Relaxed structures: MoO3 on PtTe2

In the stack, the two sheets are strained by up to about 3% to share a cell.

The stack (Mo24O72Pt12Te24), relaxed in r2SCAN+rVV10:
132
Lattice="12.0283 0 0 -4.1927 13.856 0 0 0 26.2038" pbc="T T F"
Te 2.016 1.146 7.016
Te 10.026 1.135 7.019
Te 6.012 1.151 7.026
Te -0.033 4.621 7.014
Te 3.958 4.628 7.02
Te 7.965 4.619 7.019
Te -2.1 8.084 7.025
Te 1.901 8.092 7.028
Te 5.904 8.091 7.029
Te -0.142 11.541 7.03
Te 3.861 11.543 7.034
Te 7.878 11.531 7.025
Pt 8.021 -0.001 8.414
Pt 1.968 3.462 8.4
Pt 5.964 3.469 8.402
Pt 9.984 3.46 8.38
Pt -0.091 6.928 8.409
Pt 3.907 6.936 8.412
Pt 7.918 6.931 8.399
Pt -2.142 10.388 8.419
Pt 1.865 10.395 8.426
Pt 5.872 10.393 8.42
Pt -4.182 13.847 8.399
Pt -0.178 13.853 8.415
Te -0.029 2.3 9.767
Te 3.972 2.309 9.802
Te 7.985 2.326 9.772
Te 1.912 5.765 9.802
Te 5.91 5.786 9.787
Te 9.927 5.763 9.766
Te -0.137 9.233 9.816
Te 3.866 9.245 9.819
Te 7.879 9.238 9.803
Te -2.172 12.7 9.806
Te 1.829 12.709 9.819
Te 5.849 12.712 9.802
O 4.109 0.411 12.871
O 7.77 1.547 12.895
O -0.622 2.756 12.898
O 3.053 3.892 12.871
O 6.745 5.017 12.888
O -1.628 6.213 12.903
O 2.009 7.366 12.875
O 5.675 8.498 12.869
O -2.681 9.661 12.879
O 0.968 10.812 12.873
O 4.609 11.957 12.876
O -3.762 13.13 12.874
Mo 3.994 0.384 14.549
Mo 5.565 8.469 14.548
Mo 7.651 1.534 14.573
Mo -0.721 2.698 14.576
Mo 2.944 3.85 14.551
Mo 6.609 5.001 14.565
Mo -1.759 6.164 14.58
Mo 1.903 7.318 14.554
Mo -2.803 9.628 14.557
Mo 0.856 10.78 14.551
Mo 4.512 11.93 14.555
Mo -3.859 13.089 14.553
O 5.977 1.013 14.802
O 9.638 2.166 14.812
O 1.274 3.322 14.794
O 4.935 4.477 14.789
O 8.598 5.63 14.802
O 0.234 6.787 14.802
O 3.891 7.941 14.789
O 7.55 9.094 14.787
O -0.819 10.251 14.792
O 2.837 11.405 14.799
O 6.495 12.558 14.795
O -1.874 13.714 14.787
O 0.046 1.036 15.127
O 3.707 2.19 15.116
O 7.369 3.343 15.134
O -0.998 4.501 15.143
O 2.663 5.654 15.119
O 6.322 6.808 15.122
O -2.048 7.967 15.136
O 1.614 9.119 15.123
O 5.272 10.271 15.12
O -3.1 11.429 15.121
O 0.561 12.583 15.12
O 4.223 13.734 15.133
O 4.226 0.457 16.981
O 7.889 1.613 16.986
O -0.48 2.767 16.985
O 3.179 3.921 16.98
O 6.841 5.078 16.981
O -1.528 6.233 16.984
O 2.132 7.385 16.981
O 5.793 8.542 16.982
O -2.577 9.698 16.983
O 1.083 10.85 16.982
O 4.745 12.004 16.985
O -3.626 13.159 16.984
O 10.324 0.483 17.324
O 1.955 1.637 17.32
O 5.615 2.791 17.319
O 9.276 3.948 17.326
O 0.907 5.101 17.321
O 4.568 6.255 17.319
O 8.228 7.412 17.324
O -0.141 8.566 17.321
O 3.52 9.719 17.319
O 7.18 10.875 17.323
O -1.19 12.029 17.32
O 2.471 13.183 17.32
Mo 0.281 1.106 17.579
Mo 3.941 2.261 17.574
Mo 7.601 3.418 17.578
Mo -0.767 4.572 17.58
Mo 2.893 5.725 17.574
Mo 6.552 6.883 17.576
Mo -1.816 8.039 17.579
Mo 1.845 9.19 17.574
Mo 5.505 10.344 17.577
Mo -2.864 11.501 17.579
Mo 0.796 12.653 17.575
Mo 4.457 13.807 17.578
O 0.182 1.076 19.247
O 3.84 2.228 19.242
O 7.494 3.385 19.245
O -0.867 4.541 19.248
O 2.792 5.692 19.241
O 6.447 6.849 19.244
O -1.916 8.006 19.247
O 1.743 9.157 19.242
O 5.4 10.311 19.244
O -2.963 11.469 19.246
O 0.695 12.62 19.242
O 4.351 13.775 19.246
